Relaxed point defects in BeSiP2 (I-42d)

Each is one defect in a periodic cell, named by the atoms that it adds and removes. Nearby atoms may have rearranged, and its site needn't be the most stable one. Unless it was free, the lattice is the bulk crystal's, which may come from another functional.

One interstitial H atom (Be12HP24Si12, charge +1), loosely relaxed in r2SCAN:
49
Lattice="2.5585 -7.6754 -5.1002 2.5585 7.6754 -5.1002 7.6754 -2.5585 5.1002" pbc="T T T"
Be 5.103 -2.596 -7.661
Si 7.743 -0.105 -7.605
Be 4.851 2.706 -7.463
P 3.828 -3.808 -6.376
P 6.38 -1.392 -6.375
P 3.791 1.277 -6.342
Si 5.195 -5.125 -5.189
Be 7.667 -2.595 -5.098
Si 5.121 -0.039 -5.095
Si 10.204 -0.035 -5.092
Be 7.658 2.521 -5.103
Si 5.083 5.102 -5.077
P 3.931 -6.549 -3.944
P 6.452 -3.874 -3.819
P 11.549 -3.878 -3.815
P 3.764 -1.314 -3.829
P 8.874 -1.316 -3.817
P 6.462 1.245 -3.835
P 3.764 3.797 -3.818
H 3.673 -5.526 -2.996
Be 7.671 -5.162 -2.563
Si 5.102 -2.585 -2.559
Be 2.544 -0.032 -2.567
Be 7.662 -0.036 -2.556
Si 5.134 2.526 -2.565
Si 10.201 -2.606 -2.549
Si 10.197 2.551 -2.535
Be 7.67 5.069 -2.55
P 8.924 -9.035 -1.273
P 6.391 -6.354 -1.273
P 8.936 -3.951 -1.275
P 6.391 -1.258 -1.277
P 1.264 -1.22 -1.258
P 3.864 1.164 -1.317
P 8.939 1.18 -1.274
P 6.388 3.872 -1.271
P 3.816 -3.911 -1.25
Be 10.233 -5.145 -0.005
Si 7.663 -2.602 -0.003
Be 5.123 -0.037 -0.009
Be 10.201 -0.027 0.015
Si 7.657 2.518 -0.005
Be 10.144 5.078 -0.008
P 8.975 -6.39 1.264
P 6.311 -3.869 1.273
P 3.923 -1.333 1.267
P 8.996 -1.315 1.276
P 6.326 1.238 1.276
Si 7.664 -0.038 2.551

One interstitial H atom (Be12HP24Si12, charge -1), loosely relaxed in r2SCAN:
49
Lattice="2.5585 -7.6754 -5.1002 2.5585 7.6754 -5.1002 7.6754 -2.5585 5.1002" pbc="T T T"
Be 5.133 -2.538 -7.635
Si 7.686 -0.003 -7.641
P 6.437 -1.354 -6.354
P 3.878 1.334 -6.38
P 3.853 -3.725 -6.337
Si 5.105 -5.109 -5.105
Be 7.728 -2.588 -5.109
Be 2.556 -2.541 -5.089
Si 5.139 -0.01 -5.101
Be 2.586 2.528 -5.112
Be 7.669 2.556 -5.086
Si 5.102 5.105 -5.092
P 3.785 -6.403 -3.826
P 6.447 -3.821 -3.827
P 11.602 -3.809 -3.808
P 3.776 -1.264 -3.813
P 8.919 -1.288 -3.833
P 6.457 1.281 -3.812
P 3.784 3.818 -3.805
Be 2.571 -5.115 -2.569
Be 2.543 0.002 -2.555
Be 7.695 -0.011 -2.573
Si 10.232 2.544 -2.551
Be 7.617 -5.093 -2.539
Si 10.253 -2.557 -2.549
Si 5.115 -2.55 -2.548
Si 5.153 2.582 -2.514
P 9.028 -8.942 -1.348
P 6.389 -6.334 -1.252
P 3.837 -3.9 -1.273
P 8.951 -3.904 -1.289
P 1.275 -1.219 -1.27
P 6.399 -1.207 -1.274
P 3.818 1.23 -1.291
P 8.985 1.176 -1.297
P 6.484 3.852 -1.223
Si 7.715 -7.696 -0.035
Si 7.674 -2.572 -0.008
Be 5.061 -0.009 -0.018
Si 7.757 2.406 0.145
P 9.033 -1.313 1.239
P 9.023 -6.392 1.266
P 6.334 -3.84 1.281
P 3.894 -1.295 1.279
H 8.62 1.248 1.286
P 6.168 1.299 1.273
Si 7.783 0.194 2.363
Be 5.141 -2.549 2.579
Be 7.657 -2.526 5.067
